Relaxed structures from a DFT study of Al (Fm-3m); in uniaxial strain normal to (111)

They can include metastable forms, forms that only their symmetry keeps from distorting, and reference structures, such as a clean host or a free molecule. Many lattices were held, and may come from another functional.

The crystal (Al), relaxed in r2SCAN with its uniaxial tensile strain held at 1.2% and no other strain:
{"group": "R-3m", "cell": {"a": 2.82, "c": 6.991}, "sites": [["Al", "3a", 0, 0, 0]]}

The crystal (Al), relaxed in r2SCAN with its uniaxial tensile strain held at 3% and no other strain:
{"group": "R-3m", "cell": {"a": 2.82, "c": 7.115}, "sites": [["Al", "3a", 0, 0, 0]]}

The crystal (Al), relaxed in r2SCAN with its uniaxial tensile strain held at 6% and no other strain:
{"group": "R-3m", "cell": {"a": 2.82, "c": 7.322}, "sites": [["Al", "3a", 0, 0, 0]]}

The crystal (Al), relaxed in r2SCAN with its uniaxial tensile strain held at 9% and no other strain:
{"group": "R-3m", "cell": {"a": 2.82, "c": 7.529}, "sites": [["Al", "3a", 0, 0, 0]]}

The crystal (Al), relaxed in r2SCAN with its uniaxial tensile strain held at 12% and no other strain:
{"group": "R-3m", "cell": {"a": 2.82, "c": 7.737}, "sites": [["Al", "3a", 0, 0, 0]]}

The crystal (Al), relaxed in r2SCAN with its uniaxial tensile strain held at 15% and no other strain:
{"group": "R-3m", "cell": {"a": 2.82, "c": 7.944}, "sites": [["Al", "3a", 0, 0, 0]]}

The crystal (Al), relaxed in r2SCAN with its uniaxial tensile strain held at 18% and no other strain:
{"group": "R-3m", "cell": {"a": 2.82, "c": 8.151}, "sites": [["Al", "3a", 0, 0, 0]]}

The crystal (Al), relaxed in r2SCAN with its uniaxial tensile strain held at 21% and no other strain:
{"group": "R-3m", "cell": {"a": 2.82, "c": 8.358}, "sites": [["Al", "3a", 0, 0, 0]]}

The crystal (Al), relaxed in r2SCAN with its uniaxial tensile strain held at 24% and no other strain:
{"group": "R-3m", "cell": {"a": 2.82, "c": 8.565}, "sites": [["Al", "3a", 0, 0, 0]]}

The crystal (Al), relaxed in r2SCAN with its uniaxial tensile strain held at 27% and no other strain:
{"group": "R-3m", "cell": {"a": 2.82, "c": 8.773}, "sites": [["Al", "3a", 0, 0, 0]]}

The crystal (Al), relaxed in PBEsol with its uniaxial tensile strain held at 1.2% and no other strain:
{"group": "R-3m", "cell": {"a": 2.84, "c": 7.039}, "sites": [["Al", "3a", 0, 0, 0]]}

The crystal (Al), relaxed in PBEsol with its uniaxial tensile strain held at 3% and no other strain:
{"group": "R-3m", "cell": {"a": 2.84, "c": 7.164}, "sites": [["Al", "3a", 0, 0, 0]]}

The crystal (Al), relaxed in PBEsol with its uniaxial tensile strain held at 6% and no other strain:
{"group": "R-3m", "cell": {"a": 2.84, "c": 7.373}, "sites": [["Al", "3a", 0, 0, 0]]}

The crystal (Al), relaxed in PBEsol with its uniaxial tensile strain held at 9% and no other strain:
{"group": "R-3m", "cell": {"a": 2.84, "c": 7.582}, "sites": [["Al", "3a", 0, 0, 0]]}

The crystal (Al), relaxed in PBEsol with its uniaxial tensile strain held at 12% and no other strain:
{"group": "R-3m", "cell": {"a": 2.84, "c": 7.79}, "sites": [["Al", "3a", 0, 0, 0]]}

The crystal (Al), relaxed in PBEsol with its uniaxial tensile strain held at 15% and no other strain:
{"group": "R-3m", "cell": {"a": 2.84, "c": 7.999}, "sites": [["Al", "3a", 0, 0, 0]]}

The crystal (Al), relaxed in PBEsol with its uniaxial tensile strain held at 18% and no other strain:
{"group": "R-3m", "cell": {"a": 2.84, "c": 8.208}, "sites": [["Al", "3a", 0, 0, 0]]}

The crystal (Al), relaxed in PBEsol with its uniaxial tensile strain held at 21% and no other strain:
{"group": "R-3m", "cell": {"a": 2.84, "c": 8.416}, "sites": [["Al", "3a", 0, 0, 0]]}

The crystal (Al), relaxed in PBEsol with its uniaxial tensile strain held at 24% and no other strain:
{"group": "R-3m", "cell": {"a": 2.84, "c": 8.625}, "sites": [["Al", "3a", 0, 0, 0]]}

The crystal (Al), relaxed in PBEsol with its uniaxial tensile strain held at 27% and no other strain:
{"group": "R-3m", "cell": {"a": 2.84, "c": 8.834}, "sites": [["Al", "3a", 0, 0, 0]]}

The crystal (Al), relaxed in PBEsol with its uniaxial tensile strain held at 30% and no other strain:
{"group": "R-3m", "cell": {"a": 2.84, "c": 9.042}, "sites": [["Al", "3a", 0, 0, 0]]}

The crystal (Al), relaxed in PBEsol with its uniaxial tensile strain held at 33% and no other strain:
{"group": "R-3m", "cell": {"a": 2.84, "c": 9.251}, "sites": [["Al", "3a", 0, 0, 0]]}

The crystal (Al), relaxed in PBEsol with its uniaxial tensile strain held at 36% and no other strain:
{"group": "R-3m", "cell": {"a": 2.84, "c": 9.46}, "sites": [["Al", "3a", 0, 0, 0]]}

The crystal (Al), relaxed in RPBE with its uniaxial tensile strain held at 1.2% and no other strain:
{"group": "R-3m", "cell": {"a": 2.872, "c": 7.12}, "sites": [["Al", "3a", 0, 0, 0]]}

The crystal (Al), relaxed in RPBE with its uniaxial tensile strain held at 3% and no other strain:
{"group": "R-3m", "cell": {"a": 2.872, "c": 7.247}, "sites": [["Al", "3a", 0, 0, 0]]}

The crystal (Al), relaxed in RPBE with its uniaxial tensile strain held at 6% and no other strain:
{"group": "R-3m", "cell": {"a": 2.872, "c": 7.458}, "sites": [["Al", "3a", 0, 0, 0]]}

The crystal (Al), relaxed in RPBE with its uniaxial tensile strain held at 9% and no other strain:
{"group": "R-3m", "cell": {"a": 2.872, "c": 7.669}, "sites": [["Al", "3a", 0, 0, 0]]}

The crystal (Al), relaxed in RPBE with its uniaxial tensile strain held at 12% and no other strain:
{"group": "R-3m", "cell": {"a": 2.872, "c": 7.88}, "sites": [["Al", "3a", 0, 0, 0]]}

The crystal (Al), relaxed in RPBE with its uniaxial tensile strain held at 15% and no other strain:
{"group": "R-3m", "cell": {"a": 2.872, "c": 8.091}, "sites": [["Al", "3a", 0, 0, 0]]}

The crystal (Al), relaxed in RPBE with its uniaxial tensile strain held at 18% and no other strain:
{"group": "R-3m", "cell": {"a": 2.872, "c": 8.302}, "sites": [["Al", "3a", 0, 0, 0]]}

The crystal (Al), relaxed in RPBE with its uniaxial tensile strain held at 21% and no other strain:
{"group": "R-3m", "cell": {"a": 2.872, "c": 8.513}, "sites": [["Al", "3a", 0, 0, 0]]}

The crystal (Al), relaxed in RPBE with its uniaxial tensile strain held at 24% and no other strain:
{"group": "R-3m", "cell": {"a": 2.872, "c": 8.724}, "sites": [["Al", "3a", 0, 0, 0]]}

The crystal (Al), relaxed in RPBE with its uniaxial tensile strain held at 27% and no other strain:
{"group": "R-3m", "cell": {"a": 2.872, "c": 8.935}, "sites": [["Al", "3a", 0, 0, 0]]}

The crystal (Al), relaxed in RPBE with its uniaxial tensile strain held at 30% and no other strain:
{"group": "R-3m", "cell": {"a": 2.872, "c": 9.146}, "sites": [["Al", "3a", 0, 0, 0]]}

The crystal (Al), relaxed in RPBE with its uniaxial tensile strain held at 33% and no other strain:
{"group": "R-3m", "cell": {"a": 2.872, "c": 9.358}, "sites": [["Al", "3a", 0, 0, 0]]}
